Relaxed crystal structures

YHgInS4 (Imma), relaxed in r2SCAN:
{"group": "Imma", "cell": {"a": 7.893, "b": 7.825, "c": 11.144}, "sites": [["Hg", "4e", 0, 0.25, 0.1252], ["In", "4b", 0, 0, 0.5], ["Y", "4d", 0.25, 0.25, 0.75], ["S", "8h", 0, 0.9874, 0.2618], ["S", "8i", 0.2736, 0.25, 0.9963]]}

In2SnS4 (Pnma), relaxed in r2SCAN:
{"group": "Pnma", "cell": {"a": 11.63, "b": 3.856, "c": 13.983}, "sites": [["Sn", "4c", 0.79, 0.25, 0.6614], ["In", "4c", 0.4135, 0.25, 0.1041], ["In", "4c", 0.4422, 0.25, 0.6029], ["S", "4c", 0.203, 0.25, 0.164], ["S", "4c", 0.1226, 0.25, 0.4691], ["S", "4c", 0.5165, 0.25, 0.7877], ["S", "4c", 0.4088, 0.25, 0.4224]]}

LiInS2 (I41/amd), relaxed in r2SCAN:
{"group": "I4_1/amd", "origin": 1, "cell": {"a": 5.335, "c": 10.674}, "sites": [["In", "4a", 0, 0, 0], ["Li", "4b", 0, 0, 0.5], ["S", "8e", 0, 0, 0.2379]]}

LaInS3 (Pnma), relaxed in r2SCAN:
{"group": "Pnma", "cell": {"a": 7.353, "b": 9.641, "c": 6.661}, "sites": [["La", "4c", 0.1021, 0.25, 0.96], ["In", "4b", 0, 0, 0.5], ["S", "4c", 0.4612, 0.25, 0.1341], ["S", "8d", 0.3182, 0.0603, 0.6782]]}

In2S3 (R-3c), relaxed in PBEsol:
{"group": "R-3c", "cell": {"a": 6.573, "c": 17.606}, "sites": [["In", "12c", 0, 0, 0.3553], ["S", "18e", 0.2972, 0, 0.25]]}

ScIn3S6 (R3), relaxed in PBEsol:
{"group": "R3", "cell": {"a": 6.537, "c": 17.541}, "sites": [["Sc", "3a", 0, 0, 0.35], ["In", "3a", 0, 0, 0.1432], ["In", "3a", 0, 0, 0.645], ["In", "3a", 0, 0, 0.8523], ["S", "9b", 0.2988, 0.0031, 0.2513], ["S", "9b", 0.701, 0.0085, 0.7502]]}

In2S3 (Pbcn), relaxed in PBEsol:
{"group": "Pbcn", "cell": {"a": 9.583, "b": 6.578, "c": 6.742}, "sites": [["In", "8d", 0.1143, 0.7518, 0.0319], ["S", "8d", 0.8498, 0.6124, 0.1007], ["S", "4c", 0, 0.0448, 0.25]]}

In3AlS6 (R3), relaxed in r2SCAN:
{"group": "R3", "cell": {"a": 6.461, "c": 17.359}, "sites": [["Al", "3a", 0, 0, 0.352], ["In", "3a", 0, 0, 0.1443], ["In", "3a", 0, 0, 0.6523], ["In", "3a", 0, 0, 0.8602], ["S", "9b", 0.2916, 0.004, 0.2583], ["S", "9b", 0.702, 0.0274, 0.754]]}
